Relaxed structures from a DFT study of these cases:
- butanethiol adsorbed on hydroxylated wurtzite ZnO(0001), with 5.6 bridging OH per nm²
- the reaction OH* + BuSH → SBu* + H2O (BuSH = butanethiol) on hydroxylated wurtzite ZnO(0001), with 5.6 bridging OH per nm²
- the reaction BuSH → SBu* + H* (by S-H scission; BuSH = butanethiol) on hydroxylated wurtzite ZnO(0001), with 5.6 bridging OH per nm²

They can include metastable forms and reference structures, such as a clean host or a free molecule. Learned potentials proposed many of the starting structures, and made any amorphous part.

A slab (H12O54Zn48), relaxed in r2SCAN+rVV10 with the first 54 atoms held:
114
Lattice="11.174 0 0 -5.587 9.677 0 0 0 32.5" pbc="T T F"
H 0.863 1.576 6
H 6.45 1.576 6
H 0.863 4.802 6
H 6.45 4.802 6
H 0.863 8.027 6
H 6.45 8.027 6
O 0.86 1.577 6.964
O 6.447 1.577 6.964
O 3.672 3.197 6.997
O 9.259 3.197 6.997
O 0.86 4.803 6.964
O 6.447 4.803 6.964
O -1.915 6.423 6.997
O 3.672 6.423 6.997
O 0.86 8.028 6.964
O 6.447 8.029 6.964
O -1.915 9.648 6.997
O 3.672 9.648 6.997
Zn 4.475 1.585 7.592
Zn 10.062 1.585 7.592
Zn 1.898 3.19 7.626
Zn 7.486 3.19 7.626
Zn -1.112 4.81 7.592
Zn 4.475 4.81 7.592
Zn -3.688 6.416 7.626
Zn 1.898 6.416 7.626
Zn -1.112 8.036 7.592
Zn 4.475 8.036 7.592
Zn -3.688 9.642 7.626
Zn 1.898 9.642 7.626
O 4.606 1.587 9.586
O 10.193 1.587 9.586
O 1.752 3.179 9.559
O 7.339 3.179 9.559
O -0.981 4.812 9.586
O 4.606 4.812 9.586
O 1.752 6.405 9.559
O 7.339 6.405 9.559
O -0.981 8.038 9.586
O 4.606 8.038 9.586
O -3.836 9.63 9.559
O 1.752 9.63 9.559
Zn 3.638 3.2 10.166
Zn 9.225 3.2 10.166
Zn -1.949 6.425 10.166
Zn 3.638 6.425 10.166
Zn -1.949 9.651 10.166
Zn 3.638 9.651 10.166
Zn 0.864 1.565 10.272
Zn 6.451 1.565 10.272
Zn 0.864 4.791 10.272
Zn 6.451 4.79 10.272
Zn 0.864 8.016 10.272
Zn 6.451 8.016 10.272
O 3.599 3.218 12.114
O 9.204 3.196 12.136
O -1.949 6.375 12.134
O 3.615 6.419 12.119
O 0.895 1.559 12.228
O 6.423 1.622 12.224
O 0.898 4.826 12.213
O 6.483 4.779 12.215
O 0.836 8.041 12.199
O 3.572 9.604 12.159
O -2.016 9.671 12.154
O 6.479 8.012 12.26
Zn 10.152 1.573 12.641
Zn 4.572 4.806 12.73
Zn -1.064 8.035 12.694
Zn 4.569 7.984 12.75
Zn 4.519 1.623 12.772
Zn -0.981 4.777 12.783
Zn 1.801 3.209 12.905
Zn 7.412 6.365 12.895
Zn 1.801 6.454 12.899
Zn 1.69 9.664 12.856
Zn 7.398 3.189 12.964
Zn -3.812 9.635 12.978
O 10.14 1.448 14.576
O 4.624 4.854 14.637
O -1.142 8.049 14.619
O 4.422 1.684 14.705
O -0.878 4.705 14.732
O 4.55 8.007 14.735
O 1.823 6.633 14.831
O 7.243 0.039 14.862
O 1.775 3.205 14.854
O 7.491 3.158 14.941
O 7.507 6.307 14.88
Zn 3.531 9.581 14.934
O -3.876 9.604 15.072
Zn 3.685 0.008 15.346
Zn -1.767 6.337 15.318
Zn 0.732 1.663 15.426
Zn -1.78 3.095 15.396
Zn 6.392 7.853 15.425
Zn 3.666 3.363 15.517
Zn 3.699 6.343 15.533
Zn 0.627 8.083 15.532
Zn 6.22 1.647 15.577
Zn 6.362 4.758 15.558
Zn 0.966 4.964 15.562
O 5.468 3.223 16.737
O 2.72 4.88 16.743
O -0.239 6.431 16.704
O 5.545 6.523 16.738
O -0.321 9.644 16.704
O -0.48 2.495 16.848
H -0.128 3.126 17.482
H 5.448 3.234 17.697
H 2.786 4.923 17.7
H -0.351 6.507 17.655
H 5.558 6.589 17.696
H -0.43 9.614 17.658

A slab (C4H20O53SZn48), relaxed in r2SCAN+rVV10 with the first 54 atoms held:
126
Lattice="11.174 0 0 -5.587 9.677 0 0 0 32.5" pbc="T T F"
H 0.863 1.576 6
H 6.45 1.576 6
H 0.863 4.802 6
H 6.45 4.802 6
H 0.863 8.027 6
H 6.45 8.027 6
O 0.86 1.577 6.964
O 6.447 1.577 6.964
O 3.672 3.197 6.997
O 9.259 3.197 6.997
O 0.86 4.803 6.964
O 6.447 4.803 6.964
O -1.915 6.423 6.997
O 3.672 6.423 6.997
O 0.86 8.028 6.964
O 6.447 8.029 6.964
O -1.915 9.648 6.997
O 3.672 9.648 6.997
Zn 4.475 1.585 7.592
Zn 10.062 1.585 7.592
Zn 1.898 3.19 7.626
Zn 7.486 3.19 7.626
Zn -1.112 4.81 7.592
Zn 4.475 4.81 7.592
Zn -3.688 6.416 7.626
Zn 1.898 6.416 7.626
Zn -1.112 8.036 7.592
Zn 4.475 8.036 7.592
Zn -3.688 9.642 7.626
Zn 1.898 9.642 7.626
O 4.606 1.587 9.586
O 10.193 1.587 9.586
O 1.752 3.179 9.559
O 7.339 3.179 9.559
O -0.981 4.812 9.586
O 4.606 4.812 9.586
O 1.752 6.405 9.559
O 7.339 6.405 9.559
O -0.981 8.038 9.586
O 4.606 8.038 9.586
O -3.836 9.63 9.559
O 1.752 9.63 9.559
Zn 3.638 3.2 10.166
Zn 9.225 3.2 10.166
Zn -1.949 6.425 10.166
Zn 3.638 6.425 10.166
Zn -1.949 9.651 10.166
Zn 3.638 9.651 10.166
Zn 0.864 1.565 10.272
Zn 6.451 1.565 10.272
Zn 0.864 4.791 10.272
Zn 6.451 4.79 10.272
Zn 0.864 8.016 10.272
Zn 6.451 8.016 10.272
O 3.604 3.221 12.114
O 9.201 3.19 12.136
O -1.946 6.375 12.125
O 3.617 6.432 12.12
O -1.989 9.661 12.145
O 6.412 1.603 12.213
O 0.902 4.838 12.207
O 6.471 4.785 12.203
O 0.854 8.045 12.196
O 3.596 9.64 12.188
O 0.876 1.556 12.274
O 6.466 7.984 12.251
Zn 10.126 1.604 12.745
Zn 4.57 4.819 12.738
Zn -1.041 8.017 12.699
Zn 4.522 1.626 12.781
Zn -0.983 4.777 12.78
Zn 4.558 7.996 12.772
Zn 1.813 3.244 12.888
Zn 7.375 3.185 12.926
Zn 7.424 6.346 12.898
Zn 1.806 6.46 12.912
Zn -3.785 9.584 12.898
Zn 1.703 9.664 12.869
O 4.604 4.867 14.641
O -1.117 8.016 14.618
O 4.387 1.683 14.71
O -0.866 4.682 14.702
O 10.141 1.553 14.763
O 1.835 6.64 14.837
O 4.554 8.047 14.757
O 7.256 0.048 14.86
O 7.396 3.145 14.867
O 1.763 3.207 14.859
O 7.525 6.284 14.871
O -3.839 9.534 15
Zn 3.546 9.623 15.012
Zn 0.849 1.578 15.08
Zn -1.753 6.305 15.349
Zn -1.869 9.652 15.327
Zn 6.399 7.807 15.409
Zn 9.249 3.222 15.519
Zn 3.667 3.375 15.547
Zn 6.201 1.649 15.574
Zn 6.353 4.749 15.567
Zn 0.943 4.982 15.599
Zn 3.695 6.355 15.555
Zn 0.643 8.085 15.551
O 5.451 3.216 16.748
O 2.711 4.873 16.735
O -0.217 6.433 16.692
O 5.55 6.495 16.724
O -0.305 9.643 16.692
H 8.576 0.792 17.09
H 2.381 8.005 17.414
H -0.397 6.241 17.618
H -0.439 9.569 17.64
H 5.412 3.237 17.707
S -1.492 3.551 17.721
H 2.706 4.877 17.695
H 5.624 6.517 17.682
C 8.894 0.872 18.143
H 9.966 0.642 18.165
H 7.612 2.563 18.472
H 3.781 7.823 18.467
C 2.725 8.104 18.451
C 8.669 2.305 18.593
H 7.051 0.108 18.93
H 2.168 7.372 19.04
C 2.528 9.524 18.959
H 8.908 2.398 19.656
H 2.836 9.589 20.008

A slab (C4H20O53SZn48), relaxed in r2SCAN+rVV10 with the first 54 atoms held:
126
Lattice="11.174 0 0 -5.587 9.677 0 0 0 32.5" pbc="T T F"
H 0.863 1.576 6
H 6.45 1.576 6
H 0.863 4.802 6
H 6.45 4.802 6
H 0.863 8.027 6
H 6.45 8.027 6
O 0.86 1.577 6.964
O 6.447 1.577 6.964
O 3.672 3.197 6.997
O 9.259 3.197 6.997
O 0.86 4.803 6.964
O 6.447 4.803 6.964
O -1.915 6.423 6.997
O 3.672 6.423 6.997
O 0.86 8.028 6.964
O 6.447 8.029 6.964
O -1.915 9.648 6.997
O 3.672 9.648 6.997
Zn 4.475 1.585 7.592
Zn 10.062 1.585 7.592
Zn 1.898 3.19 7.626
Zn 7.486 3.19 7.626
Zn -1.112 4.81 7.592
Zn 4.475 4.81 7.592
Zn -3.688 6.416 7.626
Zn 1.898 6.416 7.626
Zn -1.112 8.036 7.592
Zn 4.475 8.036 7.592
Zn -3.688 9.642 7.626
Zn 1.898 9.642 7.626
O 4.606 1.587 9.586
O 10.193 1.587 9.586
O 1.752 3.179 9.559
O 7.339 3.179 9.559
O -0.981 4.812 9.586
O 4.606 4.812 9.586
O 1.752 6.405 9.559
O 7.339 6.405 9.559
O -0.981 8.038 9.586
O 4.606 8.038 9.586
O -3.836 9.63 9.559
O 1.752 9.63 9.559
Zn 3.638 3.2 10.166
Zn 9.225 3.2 10.166
Zn -1.949 6.425 10.166
Zn 3.638 6.425 10.166
Zn -1.949 9.651 10.166
Zn 3.638 9.651 10.166
Zn 0.864 1.565 10.272
Zn 6.451 1.565 10.272
Zn 0.864 4.791 10.272
Zn 6.451 4.79 10.272
Zn 0.864 8.016 10.272
Zn 6.451 8.016 10.272
O 3.599 3.23 12.119
O 9.228 3.194 12.129
O -1.966 6.376 12.148
O 3.614 6.421 12.11
O 0.9 1.554 12.227
O 6.407 1.6 12.217
O 0.896 4.833 12.213
O 6.483 4.781 12.229
O 0.836 8.031 12.201
O 3.567 9.628 12.154
O -2.007 9.672 12.157
O 6.488 8.004 12.255
Zn 10.166 1.573 12.673
Zn 4.562 4.821 12.74
Zn -1.062 8.032 12.699
Zn 4.566 7.999 12.716
Zn 4.508 1.631 12.779
Zn -0.978 4.785 12.79
Zn 1.791 3.213 12.901
Zn 7.413 3.158 12.888
Zn 7.404 6.373 12.93
Zn 1.81 6.451 12.913
Zn 1.692 9.651 12.861
Zn -3.809 9.627 12.971
O 10.168 1.472 14.617
O -1.146 8.045 14.628
O 4.41 1.721 14.718
O -0.895 4.708 14.738
O 4.634 4.898 14.658
O 4.548 8.045 14.662
O 1.75 3.209 14.844
O 1.852 6.63 14.84
O 7.235 0.025 14.865
O 7.512 3.081 14.858
O 7.463 6.294 14.965
Zn 3.532 9.602 14.954
O -3.857 9.59 15.053
Zn 3.692 0.017 15.343
Zn -1.774 6.339 15.341
Zn -1.793 3.106 15.416
Zn 6.418 4.646 15.377
Zn 0.783 1.626 15.458
Zn 3.648 3.4 15.515
Zn 6.344 7.882 15.467
Zn 0.637 8.07 15.534
Zn 6.212 1.627 15.576
Zn 0.976 4.979 15.591
Zn 3.728 6.408 15.586
O 5.249 0.011 16.707
O 5.565 3.284 16.716
O 2.756 4.864 16.733
O -0.214 6.46 16.685
O 5.245 7.047 16.91
S -0.332 2.737 17.306
H 4.355 9.478 17.332
H 8.481 0.821 17.38
H -0.281 6.421 17.643
H 5.61 6.455 17.573
H 5.1 0.004 17.656
H 5.581 3.32 17.676
H 2.733 4.817 17.692
H 2.925 7.424 17.928
C 9.313 0.426 17.983
H 1.479 8.447 17.989
C 10.131 1.581 18.532
C 2.325 8.072 18.572
H -0.206 1.195 19.119
C 3.168 9.223 19.099
H 9.513 2.183 19.203
H 1.924 7.459 19.383
H 4.005 8.83 19.687
H 8.161 0.167 19.78

A slab (C4H22O54SZn48), relaxed in r2SCAN+rVV10 with the first 54 atoms held:
129
Lattice="11.174 0 0 -5.587 9.677 0 0 0 32.5" pbc="T T F"
H 0.863 1.576 6
H 6.45 1.576 6
H 0.863 4.802 6
H 6.45 4.802 6
H 0.863 8.027 6
H 6.45 8.027 6
O 0.86 1.577 6.964
O 6.447 1.577 6.964
O 3.672 3.197 6.997
O 9.259 3.197 6.997
O 0.86 4.803 6.964
O 6.447 4.803 6.964
O -1.915 6.423 6.997
O 3.672 6.423 6.997
O 0.86 8.028 6.964
O 6.447 8.029 6.964
O -1.915 9.648 6.997
O 3.672 9.648 6.997
Zn 4.475 1.585 7.592
Zn 10.062 1.585 7.592
Zn 1.898 3.19 7.626
Zn 7.486 3.19 7.626
Zn -1.112 4.81 7.592
Zn 4.475 4.81 7.592
Zn -3.688 6.416 7.626
Zn 1.898 6.416 7.626
Zn -1.112 8.036 7.592
Zn 4.475 8.036 7.592
Zn -3.688 9.642 7.626
Zn 1.898 9.642 7.626
O 4.606 1.587 9.586
O 10.193 1.587 9.586
O 1.752 3.179 9.559
O 7.339 3.179 9.559
O -0.981 4.812 9.586
O 4.606 4.812 9.586
O 1.752 6.405 9.559
O 7.339 6.405 9.559
O -0.981 8.038 9.586
O 4.606 8.038 9.586
O -3.836 9.63 9.559
O 1.752 9.63 9.559
Zn 3.638 3.2 10.166
Zn 9.225 3.2 10.166
Zn -1.949 6.425 10.166
Zn 3.638 6.425 10.166
Zn -1.949 9.651 10.166
Zn 3.638 9.651 10.166
Zn 0.864 1.565 10.272
Zn 6.451 1.565 10.272
Zn 0.864 4.791 10.272
Zn 6.451 4.79 10.272
Zn 0.864 8.016 10.272
Zn 6.451 8.016 10.272
O 3.604 3.21 12.106
O -1.945 6.407 12.145
O 3.606 6.408 12.125
O -1.989 9.662 12.126
O 0.898 1.555 12.239
O 6.411 1.602 12.205
O 9.228 3.179 12.171
O 6.452 4.782 12.211
O 0.894 4.852 12.203
O 6.461 7.959 12.228
O 0.833 8.054 12.207
O 3.625 9.656 12.209
Zn 4.565 7.973 12.74
Zn 4.509 1.612 12.791
Zn 10.205 1.599 12.776
Zn -0.979 4.809 12.76
Zn 4.546 4.79 12.784
Zn -1.059 8.061 12.772
Zn 1.712 9.671 12.847
Zn 1.809 3.235 12.873
Zn 7.363 3.179 12.889
Zn 7.414 6.344 12.898
Zn 1.797 6.472 12.906
Zn -3.787 9.575 12.885
O 4.436 1.671 14.701
O -0.895 4.752 14.716
O 4.545 4.791 14.692
O 4.523 7.988 14.721
O -1.153 8.117 14.704
O 7.325 0.074 14.833
O 7.427 3.139 14.849
O 1.716 3.284 14.8
O 1.796 6.668 14.844
O 10.283 1.538 14.854
O 7.498 6.231 14.882
O -3.874 9.429 14.858
Zn 3.614 9.625 14.924
Zn 9.298 3.193 15.245
Zn 1.06 1.548 15.33
Zn -1.785 6.391 15.347
Zn 6.378 7.79 15.375
Zn 3.636 0.086 15.543
Zn 6.216 1.639 15.541
Zn 6.31 4.721 15.545
Zn 0.957 5.001 15.541
Zn 3.669 6.32 15.545
Zn 0.652 8.139 15.522
Zn 3.59 3.256 15.672
O 5.508 6.548 16.741
O -0.147 9.635 16.743
O 2.542 1.5 16.767
O 5.541 3.219 16.773
O 2.668 4.897 16.78
O -0.299 6.35 16.756
H 8.056 1.054 17.221
H 3.778 8.623 17.274
H -0.566 1.123 17.378
H 2.444 1.414 17.718
H 5.554 3.231 17.733
H -0.251 3.692 17.67
H 2.681 4.978 17.737
H -0.398 6.501 17.699
H 5.584 6.588 17.697
H -0.211 9.649 17.701
S -1.535 3.291 17.761
H 2.204 8.487 18.032
C 8.611 0.783 18.127
C 9.939 1.526 18.143
C 3.194 8.942 18.149
H 7.994 1.108 18.973
H -0.745 1.468 19.114
H 3.884 7.311 19.394
C 3.871 8.403 19.402
H 4.907 8.742 19.479
H 3.346 8.724 20.306

A slab (H12O54Zn48), relaxed in r2SCAN+rVV10 with the first 54 atoms held:
114
Lattice="11.174 0 0 -5.587 9.677 0 0 0 32.5" pbc="T T F"
H 0.863 1.576 6
H 6.45 1.576 6
H 0.863 4.802 6
H 6.45 4.802 6
H 0.863 8.027 6
H 6.45 8.027 6
O 0.86 1.577 6.964
O 6.447 1.577 6.964
O 3.672 3.197 6.997
O 9.259 3.197 6.997
O 0.86 4.803 6.964
O 6.447 4.803 6.964
O -1.915 6.423 6.997
O 3.672 6.423 6.997
O 0.86 8.028 6.964
O 6.447 8.029 6.964
O -1.915 9.648 6.997
O 3.672 9.648 6.997
Zn 4.475 1.585 7.592
Zn 10.062 1.585 7.592
Zn 1.898 3.19 7.626
Zn 7.486 3.19 7.626
Zn -1.112 4.81 7.592
Zn 4.475 4.81 7.592
Zn -3.688 6.416 7.626
Zn 1.898 6.416 7.626
Zn -1.112 8.036 7.592
Zn 4.475 8.036 7.592
Zn -3.688 9.642 7.626
Zn 1.898 9.642 7.626
O 4.606 1.587 9.586
O 10.193 1.587 9.586
O 1.752 3.179 9.559
O 7.339 3.179 9.559
O -0.981 4.812 9.586
O 4.606 4.812 9.586
O 1.752 6.405 9.559
O 7.339 6.405 9.559
O -0.981 8.038 9.586
O 4.606 8.038 9.586
O -3.836 9.63 9.559
O 1.752 9.63 9.559
Zn 3.638 3.2 10.166
Zn 9.225 3.2 10.166
Zn -1.949 6.425 10.166
Zn 3.638 6.425 10.166
Zn -1.949 9.651 10.166
Zn 3.638 9.651 10.166
Zn 0.864 1.565 10.272
Zn 6.451 1.565 10.272
Zn 0.864 4.791 10.272
Zn 6.451 4.79 10.272
Zn 0.864 8.016 10.272
Zn 6.451 8.016 10.272
O 3.603 3.209 12.105
O -1.947 6.413 12.144
O 3.606 6.413 12.123
O -1.993 9.662 12.123
O 0.902 1.555 12.237
O 6.407 1.588 12.202
O 9.229 3.176 12.2
O 6.447 4.791 12.207
O 0.9 4.852 12.201
O 6.458 7.964 12.228
O 0.835 8.055 12.206
O 3.621 9.651 12.201
Zn -0.966 4.832 12.746
Zn 4.504 1.609 12.797
Zn 10.214 1.567 12.757
Zn 4.538 4.793 12.784
Zn 4.564 7.973 12.751
Zn -1.055 8.069 12.775
Zn 1.812 3.235 12.885
Zn 7.324 3.177 12.867
Zn 7.411 6.351 12.902
Zn 1.801 6.474 12.913
Zn -3.784 9.575 12.898
Zn 1.716 9.664 12.866
O 4.445 1.674 14.702
O -0.896 4.756 14.721
O 4.545 4.794 14.687
O 4.527 7.997 14.729
O -1.151 8.126 14.703
O 7.334 0.077 14.845
O 7.406 3.142 14.84
O 1.707 3.289 14.805
O 1.801 6.669 14.842
O 10.283 1.538 14.877
O 7.503 6.233 14.881
O -3.877 9.436 14.865
Zn 9.28 3.181 14.972
Zn 3.616 9.622 14.978
Zn -1.782 6.402 15.35
Zn 1.061 1.555 15.368
Zn 6.383 7.795 15.384
Zn 3.672 6.325 15.549
Zn 0.653 8.135 15.546
Zn 3.64 0.092 15.551
Zn 6.218 1.627 15.574
Zn 6.301 4.733 15.559
Zn 0.963 5.003 15.576
Zn 3.591 3.257 15.673
O -0.261 6.398 16.723
O 5.521 6.533 16.733
O -0.141 9.644 16.745
O 2.569 1.506 16.761
O 5.544 3.222 16.771
O 2.688 4.901 16.776
H 2.457 1.441 17.712
H 5.551 3.234 17.73
H 2.688 4.962 17.734
H -0.365 6.426 17.677
H 5.56 6.596 17.69
H -0.178 9.643 17.704
